Relaxed crystal structures

ZrTi3O8 (Cmmm), relaxed in r2SCAN+U:
{"group": "Cmmm", "cell": {"a": 6.623, "b": 6.563, "c": 6.093}, "sites": [["Zr", "2a", 0, 0, 0], ["Ti", "2d", 0, 0, 0.5], ["Ti", "4l", 0, 0.5, 0.2558], ["O", "4g", 0.3146, 0, 0], ["O", "4h", 0.3055, 0, 0.5], ["O", "8n", 0, 0.1999, 0.2649]]}

La2MgTiO6 (P21/c), relaxed in r2SCANh:
{"group": "P2_1/c", "cell": {"a": 5.546, "b": 5.574, "c": 9.617, "beta": 125.31}, "sites": [["La", "4e", 0.2429, 0.0317, 0.7495], ["Mg", "2a", 0, 0, 0], ["Ti", "2d", 0.5, 0, 0.5], ["O", "4e", 0.1838, 0.209, 0.46], ["O", "4e", 0.2501, 0.7219, 0.4584], ["O", "4e", 0.3339, 0.0167, 0.2572]]}
